Relaxed surfaces of Ba4MgTa10O30 (Imm2)

Miller indices refer to the conventional cell with roughly a = 7.9 Å, b = 10.4 Å, c = 15.3 Å. A slab's termination, or an adsorbate's site, needn't be the most stable one. Unless it was free, the lattice is the bulk crystal's, which may come from another functional.

A (001) slab (8 Ba, 2 Mg, 60 O and 20 Ta atoms), relaxed in r2SCAN with the first 43 atoms held:
90
Lattice="7.7905 0 0 0 10.2204 0 0 0 30.7994" pbc="T T F"
Ta 1.941 5.11 12.322
Ta 5.85 5.11 12.322
O 1.653 1.372 12.362
O 6.138 1.372 12.362
O 1.653 8.848 12.362
O 6.138 8.848 12.362
O 0 5.11 12.623
O 2.107 3.78 13.776
O 5.684 3.78 13.776
O 2.107 6.441 13.776
O 5.684 6.441 13.776
Ta 1.944 1.876 14.181
Ta 5.846 1.876 14.181
Ta 1.944 8.344 14.181
Ta 5.846 8.344 14.181
O 3.895 1.683 14.278
O 3.895 8.537 14.278
O 0 2.024 14.545
O 0 8.197 14.545
O 1.83 0 14.919
O 5.961 0 14.919
Ba 0 5.11 15.3
Ba 3.895 5.11 15.499
O 2.085 2.587 16.168
O 5.706 2.587 16.168
O 2.085 7.633 16.168
O 5.706 7.633 16.168
Ba 3.895 0 16.708
Ba 0 0 16.862
O 1.684 5.11 17.417
O 6.107 5.11 17.417
O 3.895 3.685 17.943
O 3.895 6.536 17.943
Ta 1.939 3.197 17.957
Ta 5.851 3.197 17.957
Ta 1.939 7.024 17.957
Ta 5.851 7.024 17.957
O 0 3.013 18.065
O 0 7.207 18.065
O 2.18 1.334 18.508
O 5.611 1.334 18.508
O 2.18 8.886 18.508
O 5.611 8.886 18.508
Ba 0 0 8.11
O 1.685 2.587 8.543
O 6.106 2.587 8.543
O 1.685 7.634 8.543
O 6.106 7.634 8.543
Ba 0 5.11 9.258
Ba 3.895 5.11 9.489
O 2.187 0 9.775
O 5.604 0 9.775
Ta 1.977 1.915 10.208
Ta 5.814 1.915 10.208
Ta 1.977 8.306 10.208
Ta 5.814 8.306 10.208
O 0 1.42 10.343
O 0 8.8 10.343
O 3.895 2.229 10.375
O 3.895 7.991 10.375
O 1.731 3.802 10.91
O 6.06 3.802 10.91
O 1.731 6.418 10.91
O 6.06 6.418 10.91
Mg 0 0 11.875
O 3.895 5.11 12.074
Mg 3.895 5.11 19.427
O 0 0 19.703
Ta 1.936 0 19.946
Ta 5.855 0 19.946
O 2.276 3.783 19.992
O 5.515 3.783 19.992
O 2.276 6.437 19.992
O 5.515 6.437 19.992
O 3.895 0 20.192
O 1.911 1.363 21.445
O 5.88 1.363 21.445
O 1.911 8.857 21.445
O 5.88 8.857 21.445
Ta 1.971 3.299 21.725
Ta 5.82 3.299 21.725
Ta 1.971 6.921 21.725
Ta 5.82 6.921 21.725
O 0 3.286 21.986
O 0 6.935 21.986
O 3.895 2.98 22.34
O 3.895 7.24 22.34
O 2.075 5.11 22.45
O 5.715 5.11 22.45
Ba 3.895 0 22.692

A (011) slab (8 Ba, 2 Mg, 60 O and 20 Ta atoms), relaxed in r2SCAN with the first 45 atoms held:
90
Lattice="7.7905 0 0 3.8953 9.1576 0 0 0 32.4743" pbc="T T F"
Ta 1.956 2.61 12.248
Ta 5.835 2.61 12.248
O 3.895 2.802 12.156
Ba 7.791 8.495 12.353
Ba 3.895 8.66 12.464
O 7.791 2.326 12.645
O 5.684 6.488 12.607
O 9.897 6.488 12.607
O 2.211 1.094 13.534
O 5.579 1.094 13.534
O 6.138 3.971 13.815
O 9.443 3.971 13.815
Ta 5.846 5.761 14.412
Ta 9.735 5.761 14.412
O 7.791 6.145 14.493
O 3.895 5.734 14.626
Mg 7.791 2.843 14.711
O 5.706 7.807 14.931
O 9.875 7.807 14.931
O 7.791 0.735 15.011
Ta 1.956 0.474 15.424
Ta 5.835 0.474 15.424
O 3.895 0.462 15.637
O 1.653 2.439 16.093
O 6.138 2.439 16.093
O 5.961 5.327 16.381
O 9.62 5.327 16.381
O 5.611 9.049 17.277
O 9.97 9.049 17.277
O 3.895 3.855 17.42
Ba 3.895 6.811 17.379
Ta 1.944 3.667 17.526
Ta 5.846 3.667 17.526
Ba 7.791 6.94 17.466
O 7.791 3.887 17.851
O 2.107 2.269 18.88
O 5.684 2.269 18.88
O 3.895 0.086 19.015
Ta 1.941 0.321 19.173
Ta 5.85 0.321 19.173
O 5.706 4.92 19.225
O 9.875 4.92 19.225
O 7.791 0.57 19.341
O 5.611 7.561 19.491
O 9.97 7.561 19.491
O 2.038 1.946 8.161
O 5.753 1.946 8.161
Ba 3.895 3.758 8.694
O 5.928 5.427 8.745
O 9.653 5.427 8.745
O 7.791 0.209 8.789
Ba 7.791 3.606 8.755
O 3.895 0.045 9.016
Ta 1.939 0.414 9.174
Ta 5.851 0.414 9.174
O 5.666 7.876 10.26
O 9.915 7.876 10.26
Ta 5.841 5.984 10.504
Ta 9.74 5.984 10.504
O 3.895 5.637 10.611
O 7.791 6.148 10.787
O 1.871 1.24 10.853
O 5.919 1.24 10.853
O 6.113 3.957 10.975
O 9.468 3.957 10.975
Ba 7.791 3.066 20.445
O 7.791 6.103 20.627
Ba 3.895 3.149 20.667
Ta 5.845 6.133 20.782
Ta 9.736 6.133 20.782
O 2.022 0.808 21.176
O 5.768 0.808 21.176
O 3.895 5.853 21.215
O 6.035 4.357 21.878
O 9.546 4.357 21.878
O 5.807 7.325 22.319
O 9.774 7.325 22.319
Ta 1.975 0.123 22.908
Ta 5.816 0.123 22.908
O 3.895 3.368 23.335
O 3.895 8.766 23.334
O 7.791 9.078 23.252
Mg 3.895 6.571 23.388
Ta 1.953 3.851 23.682
Ta 5.837 3.851 23.682
O 1.807 1.749 23.797
O 5.983 1.749 23.797
O 7.791 3.84 24
O 2.478 5.403 24.409
O 5.312 5.403 24.409

A (101) slab (8 Ba, 2 Mg, 60 O and 20 Ta atoms), relaxed in r2SCAN with the first 37 atoms held:
90
Lattice="9.9516 0 0 -4.7034 8.77 0 0 0 29.3938" pbc="T T F"
O -0.226 1.69 12.105
O 3.652 8.17 12.105
O 4.122 1.131 12.237
O 6.2 4.603 12.237
Ba -1.59 6.907 12.582
O 2.143 3.074 12.712
O 3.552 5.429 12.712
Ta -4.623 8.722 12.95
Ba 6.931 1.808 13.294
O 1.808 0.468 13.762
Ta 3.158 1.879 13.801
O -0.555 3.844 13.843
Ta 5.085 5.099 13.801
O 5.69 6.955 13.762
O 1.599 7.443 13.843
O 4.731 3.124 14.036
O 9.051 0.539 14.561
O 4.256 0.393 14.833
O 6.913 4.834 14.833
O -0.633 6.334 15.046
Ta -1.302 4.505 15.52
Ta 0.663 7.789 15.52
O 2.568 2.457 15.582
O 4.297 5.346 15.582
O 6.649 0.422 15.985
O 8.019 2.711 15.985
Ba -2.962 7.728 16.139
Ta 8.502 0.868 16.429
Ba 5.288 2.791 16.69
O 0.387 4.124 16.704
O 1.797 6.48 16.704
O 0.408 1.306 16.945
O 4.29 7.793 16.945
Ta 1.631 2.793 17.274
O -1.828 5.388 17.254
Ta 3.558 6.013 17.274
O -0.364 7.835 17.254
O 0.293 3.202 7.806
O 2.565 6.999 7.806
O 2.908 4.215 8.006
Ba 8.082 1.119 8.356
O 5.612 0.656 8.615
O 7.322 3.515 8.615
O 1.389 0.817 8.661
Ta 1.797 2.755 8.697
Ta 3.67 5.885 8.697
O 5.185 7.16 8.661
Ba 0.103 5.894 8.988
Ta -3.159 7.846 9.564
O -2.574 6.016 9.803
O -1.27 8.196 9.803
O 3.492 2.262 9.859
O 4.905 4.624 9.859
Ta 4.81 0.923 10.212
Ta 6.708 4.095 10.212
O 1.265 3.585 10.3
O 2.687 5.961 10.3
O 6.258 2.21 10.771
Mg 3.361 3.944 11.134
O -1.354 4 11.131
O 1.084 8.073 11.131
O -3.658 8.144 11.305
Ta 0.208 3.597 12.075
O 0.743 5.511 12.09
Ta 2.176 6.887 12.075
O 3.048 4.131 17.817
Mg 0 5.955 17.787
O 2.897 1.348 17.97
O 5.429 5.579 17.97
O 8.121 1.096 18.447
O -2.417 7.402 18.939
Ta 3.721 0.059 19.052
Ta 6.955 5.463 19.052
O 5.385 1.161 19.156
O 6.77 3.475 19.156
O 1.122 2.979 19.313
O 3.153 6.374 19.313
O -0.936 4.984 19.634
O 0.413 7.24 19.634
Ba -4.54 8.672 19.838
Ta 6.992 1.771 20.053
Ba 4.108 3.497 20.449
Ta 0.088 3.825 20.547
Ta 1.919 6.885 20.547
O 2.981 0.717 20.583
O 6.025 5.804 20.583
O -1.043 2.432 21.008
O 2.611 8.54 21.008
O 1.389 5.124 21.38
O 6.058 2.33 21.5
